Relaxed structures from a DFT study of the reaction O-Hf(NEt2)3* + H2O + H2O → O-Hf(NEt2)2(OH)* + HNEt2 + H2O (co-reactant's ligand exchange; following O-H* + Hf(NEt2)4 → O-Hf(NEt2)3* + HNEt2; the grafted Hf is bonded to one O and one OH of the surface) on α-cristobalite SiO2(101) with 4.9 single silanols per nm²

They can include metastable forms and reference structures, such as a clean host or a free molecule. Learned potentials proposed many of the starting structures, and made any amorphous part.

A slab (C8H36HfN2O65Si32), relaxed in r2SCAN+rVV10 with the first 40 atoms held:
144
Lattice="12.8567 0 0 -2.0524 12.6918 0 0 0 27.5" pbc="T T F"
H 7.08 2.814 6
H 3.353 5.987 6
H -0.375 9.16 6
H 8.755 12.333 6
H 1.73 0.184 6.474
H 10.859 3.357 6.474
H 7.132 6.53 6.474
H 3.405 9.703 6.474
O 5.86 1.102 7.332
O 2.133 4.275 7.332
O 11.262 7.448 7.332
O 7.535 10.621 7.332
Si 6.589 2.542 7.355
Si 2.862 5.715 7.355
Si -0.866 8.888 7.355
Si 8.264 12.061 7.355
Si 2.254 0.294 7.843
O 9.266 0.518 7.774
Si 11.383 3.467 7.843
O 5.539 3.691 7.774
Si 7.656 6.64 7.843
O 1.812 6.864 7.774
Si 3.929 9.813 7.843
O 10.942 10.037 7.774
O 0 2.816 7.898
O 9.129 5.989 7.898
O 5.402 9.162 7.898
O 1.675 12.335 7.898
Si 5.232 0.017 8.345
O 2.383 1.84 8.29
Si 1.505 3.19 8.345
O 11.512 5.013 8.29
Si 10.634 6.363 8.345
O 7.785 8.186 8.29
Si 6.907 9.536 8.345
O 4.058 11.358 8.29
O 7.806 2.577 8.414
O 4.078 5.75 8.414
O 0.351 8.923 8.414
O 9.48 12.096 8.414
Si 1.651 8.062 8.849
Si 9.108 1.719 8.853
O 10.407 2.677 8.864
Si 5.379 4.893 8.852
O 6.679 5.85 8.863
O 2.95 9.021 8.863
Si 10.78 11.238 8.853
O -0.775 12.194 8.864
O 5.216 0.67 9.821
O 1.521 3.836 9.821
O 10.659 7.013 9.82
O 6.914 10.19 9.823
O 1.471 7.432 10.325
O 10.583 10.663 10.349
O 8.94 1.145 10.358
O 5.205 4.317 10.351
O 9.2 5.36 11.237
O 5.453 8.547 11.245
Si 4.554 0.469 11.28
O 0.09 2.178 11.265
Si 0.858 3.605 11.268
Si 9.986 6.776 11.261
Si 6.254 9.951 11.271
O 1.719 11.748 11.295
O 3.568 1.691 11.644
O -0.173 4.808 11.591
O 8.966 7.983 11.593
O 5.242 11.16 11.637
Si 9.424 1.374 11.889
Si 5.683 4.554 11.881
Si 1.945 7.688 11.851
Si 11.083 10.862 11.88
O 7.149 3.933 12.148
O 3.414 7.079 12.139
O 2.072 9.263 12.135
O -0.311 10.231 12.1
O 10.888 0.764 12.167
O 5.818 6.127 12.222
O 9.531 2.941 12.252
O -1.652 12.428 12.255
O 5.769 0.513 12.358
Si 12.445 1.123 12.396
O 2.013 3.662 12.394
Si 8.695 4.317 12.376
O 11.142 6.797 12.393
Si 4.956 7.482 12.369
O 7.421 9.969 12.392
Si 1.238 10.629 12.379
Si -0.387 5.937 12.736
Si 8.744 9.104 12.742
Si 5.015 12.332 12.722
O 8.36 0.6 12.841
Si 3.342 2.823 12.795
O 4.627 3.81 12.847
O 0.885 6.932 12.817
O 10.019 10.092 12.831
O 8.931 4.993 13.841
O 5.178 8.146 13.842
O 1.533 11.16 13.848
O -0.167 1.778 13.868
H 0.748 1.776 14.187
O 3.002 2.193 14.237
H 9.842 4.962 14.166
O -0.731 5.228 14.163
H 6.092 8.155 14.161
O 8.388 8.383 14.161
O 4.633 11.688 14.19
H 8.771 7.515 14.326
H -0.29 4.396 14.365
H 4.98 10.821 14.443
H 2.527 8.554 14.706
H 3.72 1.762 14.776
H -1.13 10.568 15.174
H 2.054 0.108 15.317
H 5.739 1.271 15.288
H 10.589 11.909 15.388
Hf 2.463 11.61 15.532
O 4.899 0.893 15.56
C 2.282 8.371 15.755
H 2.106 7.301 15.868
H 6.43 10.56 15.939
C -1.465 11.344 15.867
H 1.347 8.891 15.989
C -0.305 12.267 16.226
H 4.315 8.256 16.392
N 3.663 10.262 16.483
C 3.421 8.837 16.644
H 10.973 10.856 16.748
N 0.867 11.572 16.758
H 1.409 0.358 16.919
H 6.206 9.19 17.033
C 6.141 10.276 16.954
H 4.741 11.879 17.245
C 4.743 10.781 17.312
H 6.884 10.701 17.632
H 3.19 8.618 17.7
H -0.126 10.148 17.958
C 0.669 10.905 18.033
H 1.589 10.36 18.263
H 4.543 10.546 18.37
H -0.608 12.354 19.045
C 0.349 11.851 19.187
H 1.123 12.616 19.279
H 0.293 11.297 20.126

A slab (C8H36HfN2O65Si32), relaxed in r2SCAN+rVV10 with the first 40 atoms held:
144
Lattice="12.8567 0 0 -2.0524 12.6918 0 0 0 27.5" pbc="T T F"
H 7.08 2.814 6
H 3.353 5.987 6
H -0.375 9.16 6
H 8.755 12.333 6
H 1.73 0.184 6.474
H 10.859 3.357 6.474
H 7.132 6.53 6.474
H 3.405 9.703 6.474
O 5.86 1.102 7.332
O 2.133 4.275 7.332
O 11.262 7.448 7.332
O 7.535 10.621 7.332
Si 6.589 2.542 7.355
Si 2.862 5.715 7.355
Si -0.866 8.888 7.355
Si 8.264 12.061 7.355
Si 2.254 0.294 7.843
O 9.266 0.518 7.774
Si 11.383 3.467 7.843
O 5.539 3.691 7.774
Si 7.656 6.64 7.843
O 1.812 6.864 7.774
Si 3.929 9.813 7.843
O 10.942 10.037 7.774
O 0 2.816 7.898
O 9.129 5.989 7.898
O 5.402 9.162 7.898
O 1.675 12.335 7.898
Si 5.232 0.017 8.345
O 2.383 1.84 8.29
Si 1.505 3.19 8.345
O 11.512 5.013 8.29
Si 10.634 6.363 8.345
O 7.785 8.186 8.29
Si 6.907 9.536 8.345
O 4.058 11.358 8.29
O 7.806 2.577 8.414
O 4.078 5.75 8.414
O 0.351 8.923 8.414
O 9.48 12.096 8.414
Si 1.65 8.062 8.849
Si 9.108 1.72 8.853
O 10.407 2.677 8.864
Si 5.378 4.893 8.853
O 6.679 5.85 8.862
O 2.951 9.021 8.864
Si 10.781 11.237 8.852
O -0.776 12.195 8.864
O 5.214 0.677 9.817
O 1.525 3.836 9.821
O 10.658 7.012 9.821
O 6.912 10.185 9.826
O 1.461 7.446 10.329
O 10.593 10.649 10.344
O 8.939 1.145 10.358
O 5.205 4.319 10.353
O 9.199 5.363 11.241
Si 4.559 0.472 11.277
O 0.078 2.19 11.261
Si 0.859 3.609 11.267
Si 9.986 6.778 11.263
O 5.461 8.542 11.261
Si 6.259 9.948 11.278
O 1.74 11.741 11.295
O 3.56 1.682 11.645
O -0.165 4.818 11.588
O 8.97 7.987 11.595
O 5.244 11.156 11.641
Si 9.426 1.374 11.888
Si 5.682 4.55 11.885
Si 1.944 7.689 11.855
Si 11.091 10.864 11.873
O 7.149 3.93 12.149
O 3.411 7.068 12.119
O -0.3 10.243 12.11
O 10.89 0.763 12.164
O 9.533 2.942 12.25
O 5.814 6.12 12.236
O 2.079 9.261 12.161
O -1.646 12.436 12.219
O 5.78 0.529 12.344
Si 12.447 1.124 12.388
O 2.011 3.653 12.397
Si 8.695 4.316 12.377
O 11.143 6.799 12.394
Si 4.948 7.475 12.377
O 7.428 9.973 12.395
Si 1.25 10.632 12.383
Si -0.385 5.94 12.737
Si 8.753 9.109 12.745
Si 5.018 12.335 12.718
O 8.364 0.6 12.842
Si 3.339 2.814 12.798
O 4.627 3.797 12.847
O 0.886 6.935 12.824
O 10.028 10.099 12.829
O 8.93 4.988 13.844
O -0.154 1.762 13.863
O 5.133 8.133 13.855
O 1.552 11.183 13.852
H 0.759 1.739 14.188
O 3.005 2.176 14.239
H 9.841 4.957 14.169
O -0.732 5.225 14.161
H 6.034 8.156 14.203
O 8.412 8.393 14.168
O 4.617 11.711 14.184
H 8.782 7.518 14.324
H -0.281 4.399 14.367
H 4.875 10.814 14.449
H -0.941 11.828 14.718
H 3.741 1.787 14.78
H 2.424 8.486 14.838
H 5.834 1.32 15.21
H -0.693 10.161 15.233
O 5.004 0.971 15.543
C -1.123 11.12 15.528
Hf 2.465 11.713 15.501
H 10.655 10.991 15.628
H 6.461 10.351 15.71
C 2.146 8.469 15.894
H 1.259 9.094 16.033
H 1.87 7.446 16.152
N 3.696 10.31 16.385
H 4.146 8.265 16.607
C 3.305 8.956 16.745
C 6.187 10.139 16.747
C -0.532 11.629 16.828
N 0.899 11.85 16.768
H 6.153 9.056 16.872
H 4.952 11.875 16.983
C 4.856 10.789 17.129
H -1.05 12.56 17.1
H 6.993 10.519 17.377
H -0.753 10.915 17.639
H 3.348 1.725 17.661
H 3.032 8.91 17.813
C 1.453 12.299 18.046
H 2.555 12.272 17.986
H 4.693 10.646 18.21
C 3.093 1.018 18.452
H 2.021 1.081 18.643
H 1.194 11.581 18.84
H 3.61 1.319 19.366

A slab (C8H36HfN2O65Si32), relaxed in r2SCAN+rVV10 with the first 40 atoms held:
144
Lattice="12.8567 0 0 -2.0524 12.6918 0 0 0 27.5" pbc="T T F"
H 7.08 2.814 6
H 3.353 5.987 6
H -0.375 9.16 6
H 8.755 12.333 6
H 1.73 0.184 6.474
H 10.859 3.357 6.474
H 7.132 6.53 6.474
H 3.405 9.703 6.474
O 5.86 1.102 7.332
O 2.133 4.275 7.332
O 11.262 7.448 7.332
O 7.535 10.621 7.332
Si 6.589 2.542 7.355
Si 2.862 5.715 7.355
Si -0.866 8.888 7.355
Si 8.264 12.061 7.355
Si 2.254 0.294 7.843
O 9.266 0.518 7.774
Si 11.383 3.467 7.843
O 5.539 3.691 7.774
Si 7.656 6.64 7.843
O 1.812 6.864 7.774
Si 3.929 9.813 7.843
O 10.942 10.037 7.774
O 0 2.816 7.898
O 9.129 5.989 7.898
O 5.402 9.162 7.898
O 1.675 12.335 7.898
Si 5.232 0.017 8.345
O 2.383 1.84 8.29
Si 1.505 3.19 8.345
O 11.512 5.013 8.29
Si 10.634 6.363 8.345
O 7.785 8.186 8.29
Si 6.907 9.536 8.345
O 4.058 11.358 8.29
O 7.806 2.577 8.414
O 4.078 5.75 8.414
O 0.351 8.923 8.414
O 9.48 12.096 8.414
Si 1.649 8.063 8.848
Si 10.78 11.239 8.848
Si 9.107 1.72 8.851
O 10.407 2.676 8.864
Si 5.377 4.892 8.855
O 6.68 5.847 8.864
O 2.952 9.019 8.865
O -0.774 12.193 8.864
O 5.259 0.696 9.807
O 1.542 3.828 9.826
O 10.637 7 9.83
O 6.916 10.15 9.84
O 1.444 7.467 10.335
O 10.576 10.661 10.34
O 8.944 1.133 10.351
O 5.181 4.318 10.351
Si 4.583 0.418 11.239
O 0.087 2.169 11.238
O 1.799 11.668 11.151
Si 0.885 3.579 11.273
O 9.209 5.364 11.298
Si 10.001 6.776 11.295
O 5.498 8.507 11.341
Si 6.301 9.908 11.308
O 3.555 1.593 11.626
O -0.125 4.79 11.615
O 9.002 7.991 11.656
O 5.283 11.124 11.656
Si 9.445 1.366 11.875
Si 5.678 4.502 11.883
Si 1.957 7.67 11.855
Si -1.741 10.87 11.852
O -0.271 10.23 12.022
O 10.905 0.74 12.146
O 7.149 3.869 12.083
O 3.419 7.031 12.069
O 9.552 2.931 12.236
O 2.104 9.239 12.211
O -1.605 12.435 12.222
O 5.769 0.452 12.347
O 5.8 6.06 12.287
Si 1.272 10.625 12.284
Si 12.46 1.111 12.371
O 2.036 3.574 12.409
Si 8.677 4.284 12.387
O 11.188 6.781 12.393
Si 4.947 7.424 12.426
O 7.476 9.96 12.415
Si 5.048 12.321 12.705
O 8.379 0.595 12.833
Si 3.359 2.719 12.786
O 4.644 3.702 12.835
Si -0.356 5.916 12.759
O 0.915 6.917 12.839
Si 8.817 9.128 12.803
O 10.09 10.121 12.847
O 1.544 11.319 13.703
O -0.154 1.765 13.844
O 8.793 4.884 13.888
O 5.188 7.972 13.925
H 0.758 1.727 14.169
O 3.028 2.045 14.217
H 9.674 5.102 14.214
O -0.674 5.207 14.187
O 4.658 11.684 14.182
H -0.352 4.308 14.314
O 8.679 8.502 14.288
H 4.63 8.62 14.401
H 7.895 7.973 14.464
H 5.202 10.976 14.556
H 3.66 1.451 14.689
H 6.154 1.516 14.763
H 0.069 8.53 14.922
H -0.449 10.954 15.237
H 11.241 8.786 15.399
Hf 2.58 11.292 15.357
O 3.925 9.777 15.643
C -0.58 8.87 15.733
C 5.911 1.478 15.83
N 4.761 0.577 16.034
H 5.602 2.499 16.092
C -0.259 10.314 16.102
H 7.518 0.114 16.345
H 7.982 1.815 16.345
H 3.759 9.104 16.308
N 1.13 10.526 16.519
C 7.179 1.12 16.601
H -0.446 8.192 16.579
H 3.544 2.104 16.825
H -0.943 10.659 16.887
H 2.927 0.471 17.023
C 3.837 1.073 17.07
H 7.026 1.156 17.679
H 1.496 8.818 17.719
C 1.497 9.917 17.795
H 2.534 10.203 18.02
C 4.378 1.046 18.496
H 5.194 1.755 18.632
H 4.745 0.049 18.755
H -0.386 9.93 18.888
C 0.624 10.331 18.975
H 0.556 11.418 19.044
H 3.588 1.314 19.202
H 1.05 9.952 19.906

A slab (C8H36HfN2O65Si32), relaxed in r2SCAN+rVV10 with the first 40 atoms held:
144
Lattice="12.8567 0 0 -2.0524 12.6918 0 0 0 27.5" pbc="T T F"
H 7.08 2.814 6
H 3.353 5.987 6
H -0.375 9.16 6
H 8.755 12.333 6
H 1.73 0.184 6.474
H 10.859 3.357 6.474
H 7.132 6.53 6.474
H 3.405 9.703 6.474
O 5.86 1.102 7.332
O 2.133 4.275 7.332
O 11.262 7.448 7.332
O 7.535 10.621 7.332
Si 6.589 2.542 7.355
Si 2.862 5.715 7.355
Si -0.866 8.888 7.355
Si 8.264 12.061 7.355
Si 2.254 0.294 7.843
O 9.266 0.518 7.774
Si 11.383 3.467 7.843
O 5.539 3.691 7.774
Si 7.656 6.64 7.843
O 1.812 6.864 7.774
Si 3.929 9.813 7.843
O 10.942 10.037 7.774
O 0 2.816 7.898
O 9.129 5.989 7.898
O 5.402 9.162 7.898
O 1.675 12.335 7.898
Si 5.232 0.017 8.345
O 2.383 1.84 8.29
Si 1.505 3.19 8.345
O 11.512 5.013 8.29
Si 10.634 6.363 8.345
O 7.785 8.186 8.29
Si 6.907 9.536 8.345
O 4.058 11.358 8.29
O 7.806 2.577 8.414
O 4.078 5.75 8.414
O 0.351 8.923 8.414
O 9.48 12.096 8.414
Si 9.1 1.721 8.843
O 10.408 2.669 8.867
Si 5.378 4.89 8.852
O 6.679 5.851 8.863
Si 1.651 8.065 8.86
O 2.955 9.018 8.863
Si 10.782 11.241 8.857
O -0.773 12.194 8.864
O 5.29 0.683 9.791
O 10.661 6.997 9.827
O 6.862 10.183 9.836
O 1.563 3.785 9.851
O 8.856 1.141 10.331
O 5.206 4.299 10.343
O 1.462 7.511 10.367
O 10.593 10.703 10.372
Si 4.569 0.447 11.2
O 0.058 2.148 11.237
O 9.202 5.33 11.241
O 1.802 11.691 11.222
Si 0.919 3.524 11.309
Si 10.003 6.739 11.27
O 5.489 8.511 11.313
Si 6.254 9.934 11.312
O 3.546 1.658 11.45
O -0.068 4.765 11.635
O 8.995 7.949 11.62
Si 9.388 1.344 11.841
O 5.224 11.107 11.764
Si 5.66 4.499 11.883
Si 1.934 7.729 11.908
Si 11.094 10.885 11.906
O 10.843 0.683 12.001
O 7.143 3.899 12.146
O 3.398 7.093 12.149
O -0.282 10.303 12.116
O 9.533 2.902 12.235
O 5.767 0.565 12.288
O 5.772 6.064 12.255
O 2.055 9.286 12.296
Si 12.355 1.116 12.351
Si 8.691 4.277 12.367
O 11.166 6.725 12.392
Si 4.946 7.443 12.416
O 7.468 9.968 12.381
Si 1.267 10.698 12.41
O -1.694 12.443 12.356
O 2.018 3.441 12.498
Si 8.772 9.089 12.749
Si 4.978 12.365 12.743
O 8.358 0.584 12.836
Si 3.401 2.609 12.771
O 4.615 3.707 12.821
Si -0.349 5.893 12.759
O 10.057 10.064 12.844
O 0.881 6.935 12.855
O 12.41 1.865 13.802
O 8.931 4.925 13.848
O 1.522 11.417 13.81
O 5.155 8.05 13.909
O 3.431 1.702 14.075
H 9.853 4.932 14.142
O -0.695 5.159 14.176
H 6.069 8.131 14.207
O 8.415 8.387 14.178
O 4.418 11.996 14.233
H 6.743 2.102 14.269
H -0.385 4.249 14.259
H 8.788 7.515 14.342
H 0.201 1.536 14.435
H 1.525 0.205 14.709
H 4.732 11.365 14.888
Hf 4.239 0.061 15.143
C 6.772 2.353 15.33
H 10.475 11.43 15.311
H 8.82 1.748 15.449
H 4.778 2.656 15.43
H 6.936 3.435 15.38
H -0.853 10.563 15.496
C 1.36 0.006 15.773
N 5.431 2.019 15.884
C -1.457 11.384 15.889
C 7.904 1.626 16.028
H 7.692 0.561 16.12
H 0.738 0.828 16.169
N 2.667 0.014 16.42
O 3.295 11.763 16.494
H -1.721 11.154 16.922
H 8.087 2.023 17.027
H 5.051 4.394 17.243
H 2.967 11.233 17.22
C 5.316 2.244 17.343
H 4.282 2.01 17.609
H 6.703 3.903 17.625
H 5.946 1.508 17.844
C 5.652 3.66 17.785
C 0.576 12.439 17.849
H 0.243 11.41 18.052
H 1.598 12.514 18.229
H 0.689 0.59 18.396
H 2.02 1.749 18.429
C 1.746 0.712 18.638
H 5.443 3.775 18.849
H 1.86 0.535 19.709
